Relaxed structures from a DFT study of the fcc Al(111) / CsCl-type RuAl(110) junction

They can include metastable forms and reference structures, such as a clean host or a free molecule. Learned potentials proposed many of the starting structures, and made any amorphous part.

One of the parted halves (35 Al and 35 Ru atoms), relaxed in r2SCAN with the first 28 atoms held:
70
Lattice="7.3901 0 0 2.5523 12.0377 0 0 0 33" pbc="T T F"
Al 0.758 0.624 24.249
Ru 5.691 1.484 24.249
Al 3.234 2.344 24.249
Ru 0.777 3.204 24.249
Al 5.71 4.064 24.249
Ru 3.253 4.924 24.249
Al 8.186 5.783 24.249
Ru 5.729 6.643 24.249
Al 3.272 7.503 24.249
Ru 8.205 8.363 24.249
Al 5.748 9.223 24.249
Ru 3.291 10.083 24.249
Al 8.224 10.942 24.249
Ru 5.767 11.802 24.249
Al 4.453 0.624 26.35
Ru 1.996 1.484 26.35
Al 6.929 2.344 26.35
Ru 4.472 3.204 26.35
Al 2.015 4.064 26.35
Ru 6.948 4.924 26.35
Al 4.491 5.783 26.35
Ru 2.034 6.643 26.35
Al 6.967 7.503 26.35
Ru 4.51 8.363 26.35
Al 2.053 9.223 26.35
Ru 6.986 10.083 26.35
Al 4.529 10.942 26.35
Ru 9.462 11.802 26.35
Al 4.454 0.623 18.004
Ru 1.997 1.483 17.976
Al 6.93 2.343 18.004
Ru 4.473 3.203 17.976
Al 2.016 4.062 18.004
Ru 6.949 4.922 17.976
Al 4.491 5.783 18.004
Ru 2.034 6.642 17.976
Al 6.968 7.502 18.004
Ru 4.511 8.362 17.976
Al 2.054 9.222 18.004
Ru 6.987 10.081 17.976
Al 4.53 10.942 18.004
Ru 9.463 11.801 17.976
Al 0.759 0.624 20.054
Ru 5.692 1.483 20.083
Al 3.235 2.343 20.054
Ru 0.777 3.204 20.083
Al 5.711 4.063 20.054
Ru 3.254 4.923 20.083
Al 8.187 5.782 20.054
Ru 5.73 6.642 20.083
Al 3.273 7.502 20.054
Ru 8.206 8.362 20.083
Al 5.749 9.222 20.054
Ru 3.292 10.082 20.083
Al 8.225 10.941 20.054
Ru 5.768 11.801 20.083
Al 4.454 0.624 22.166
Ru 1.996 1.484 22.156
Al 6.93 2.344 22.166
Ru 4.472 3.203 22.156
Al 2.016 4.063 22.166
Ru 6.948 4.923 22.156
Al 4.491 5.783 22.166
Ru 2.034 6.643 22.156
Al 6.968 7.502 22.166
Ru 4.51 8.362 22.156
Al 2.054 9.222 22.166
Ru 6.987 10.082 22.156
Al 4.53 10.942 22.166
Ru 9.463 11.802 22.156
